Relaxed point defects in AuO (C2/m)

Each is one defect in a periodic cell, named by the atoms that it adds and removes. Nearby atoms may have rearranged, and its site needn't be the most stable one. Unless it was free, the lattice is the bulk crystal's, which may come from another functional.

One interstitial Cl atom (Au30ClO30, charge -1), relaxed in r2SCAN+rVV10:
61
Lattice="-7.4804 0 5.8141 -1.9895 7.6505 -6.2675 -1.9895 -7.6505 -6.2675" pbc="T T T"
O -5.097 0.099 -10.744
Au -4.75 -1.484 -9.508
Au -4.601 1.594 -9.466
O -7.23 1.513 -8.405
O -7.362 -1.532 -8.331
O -4.408 -3.011 -8.217
O -4.446 0.045 -8.212
O -4.058 3.051 -8.176
Au -8.416 -1.528 -6.616
Au -8.082 1.533 -6.592
Au -5.274 -3.061 -6.4
Au -5.287 0.024 -6.386
Au -5.043 3.045 -6.406
Au -2.079 -4.563 -6.263
Au -2.727 -1.385 -6.311
Au -2.106 -7.558 -6.222
Au -2.105 1.492 -6.237
Au -1.995 4.541 -6.222
O -9.512 -1.514 -4.94
O -8.993 1.619 -4.826
O -6.185 -3.073 -4.595
O -6.185 -0.005 -4.573
O -5.996 3.03 -4.626
O -6.068 6.104 -4.629
O -3.054 4.586 -4.51
O -2.906 -4.507 -4.435
O -2.955 1.532 -4.422
O -2.988 -1.469 -4.299
Au -9.171 -3.047 -3.611
Au -9.175 0.01 -3.628
Au -5.705 -4.619 -3.39
Au -8.668 3 -3.397
Au -5.673 4.575 -3.353
Au -5.733 7.637 -3.361
Au -5.728 -1.548 -3.336
Au -5.672 1.509 -3.348
Au -2.597 3.097 -3.208
Au -2.447 -3.016 -3.136
Au -2.482 0.062 -3.11
O -9.697 -1.485 -2.465
O -8.684 -4.498 -2.253
O -5.142 -3.108 -2.187
O -8.685 1.373 -2.203
O -5.236 0.003 -2.103
O -5.224 3.042 -2.109
O -8.389 4.524 -2.091
O -2.05 -1.479 -1.862
O -2.101 1.646 -1.893
Cl -7.783 -1.989 -0.595
Au -6.134 3.001 -0.316
Au -5.67 -3.25 -0.218
Au -6.016 0.1 -0.227
Au -3.076 -1.495 -0.122
Au -3.108 1.577 -0.136
O -7.068 2.985 1.44
O -6.588 -3.137 1.622
O -6.948 -0.01 1.572
O -4.132 1.499 1.617
Au -6.822 1.544 2.815
Au -6.683 -1.551 2.884
O -6.562 0.058 4.152

One interstitial Cl atom (Au30ClO30, charge +1), relaxed in r2SCAN+rVV10:
61
Lattice="-7.4804 0 5.8141 -1.9895 7.6505 -6.2675 -1.9895 -7.6505 -6.2675" pbc="T T T"
O -5.05 0.034 -10.699
Au -7.688 -0.01 -9.599
Au -4.631 -1.504 -9.456
Au -4.641 1.568 -9.444
O -7.235 -1.514 -8.31
O -4.253 -3.023 -8.168
O -4.288 0.03 -8.187
O -4.193 3.093 -8.202
Au -8.277 -1.501 -6.587
Au -8.245 1.571 -6.57
Au -5.247 -3.078 -6.402
Au -5.177 0.01 -6.381
Au -5.126 3.074 -6.412
Au -2.305 -4.659 -6.287
Au -2.583 -1.372 -6.311
Au -2.287 1.569 -6.224
O -9.36 -1.473 -4.902
O -9.15 1.699 -4.799
O -6.238 -3.085 -4.637
O -6.175 0.007 -4.62
O -5.939 3.049 -4.583
O -5.882 6.104 -4.603
O -8.082 4.581 -4.529
O -2.969 4.604 -4.463
O -3.084 -4.563 -4.418
O -3.118 -1.473 -4.367
O -3.065 1.562 -4.379
Au -9.11 -3.016 -3.585
Au -9.152 0.078 -3.604
Au -5.816 -4.62 -3.386
Au -5.826 -1.551 -3.372
Au -8.68 3.088 -3.398
Au -5.703 1.499 -3.338
Au -5.577 4.578 -3.309
Au -2.576 -3.028 -3.194
Au -2.569 0.037 -3.155
Au -2.591 3.091 -3.163
O -8.849 -4.528 -2.26
O -9.205 -1.432 -2.346
O -5.283 -3.095 -2.198
O -8.923 1.504 -2.209
O -5.368 -6.106 -2.097
O -5.353 -0.045 -2.109
O -5.254 3.013 -2.062
O -8.335 4.592 -2.064
O -2.091 -1.508 -1.949
O -2.196 1.566 -1.891
Au -9.413 4.608 -0.375
Au -6.13 0.054 -0.257
Au -6.226 3.042 -0.301
Au -5.655 -3.171 -0.223
Cl -7.93 -2.453 -0.183
Au -2.99 -1.498 -0.135
Au -3.196 1.523 -0.123
Au -0.145 0.047 0.052
O -7.219 3.046 1.432
O -7.014 -0.037 1.544
O -4.188 1.475 1.647
Au -6.942 1.555 2.766
Au -6.618 -1.509 2.881
O -6.68 0.083 4.114

One interstitial Cl atom (Au30ClO30, atomic moments summing to 0.9 μB), relaxed in r2SCAN+rVV10:
61
Lattice="-7.4804 0 5.8141 -1.9895 7.6505 -6.2675 -1.9895 -7.6505 -6.2675" pbc="T T T"
O -5.063 0.035 -10.697
Au -7.693 -0.011 -9.598
Au -4.632 -1.502 -9.454
Au -4.631 1.568 -9.45
O -7.238 -1.512 -8.308
O -4.247 -3.024 -8.172
O -4.309 0.035 -8.182
O -4.147 3.087 -8.215
Au -8.285 -1.483 -6.588
Au -8.227 1.59 -6.57
Au -5.238 -3.074 -6.404
Au -5.232 0.023 -6.384
Au -5.065 3.064 -6.413
Au -2.293 -4.648 -6.291
Au -2.631 -1.35 -6.318
Au -2.264 1.554 -6.217
O -9.375 -1.464 -4.909
O -9.136 1.713 -4.798
O -6.244 -3.085 -4.65
O -6.215 0.017 -4.612
O -5.909 3.046 -4.588
O -5.885 6.101 -4.599
O -8.095 4.578 -4.524
O -2.96 4.603 -4.465
O -3.074 -4.562 -4.421
O -3.071 1.56 -4.381
O -3.146 -1.469 -4.35
Au -9.111 -3.012 -3.595
Au -9.143 0.08 -3.609
Au -5.813 -4.62 -3.401
Au -5.841 -1.553 -3.378
Au -8.658 3.085 -3.381
Au -5.709 1.499 -3.333
Au -5.57 4.574 -3.307
Au -2.569 -3.025 -3.194
Au -2.588 3.09 -3.166
Au -2.584 0.038 -3.145
O -9.219 -1.428 -2.354
O -8.843 -4.529 -2.269
O -5.28 -3.096 -2.216
O -8.875 1.485 -2.193
O -5.359 -6.102 -2.104
O -5.373 -0.049 -2.106
O -5.238 3.008 -2.06
O -8.309 4.588 -2.053
O -2.089 -1.505 -1.942
O -2.188 1.574 -1.887
Au -9.4 4.599 -0.373
Au -6.164 0.035 -0.259
Au -6.222 3.023 -0.306
Au -5.617 -3.176 -0.222
Cl -7.962 -2.466 -0.16
Au -2.999 -1.506 -0.134
Au -3.2 1.519 -0.126
Au -0.159 0.064 0.054
O -7.226 3.036 1.421
O -7.032 -0.043 1.55
O -4.198 1.464 1.639
Au -6.947 1.554 2.762
Au -6.614 -1.513 2.894
O -6.686 0.095 4.121
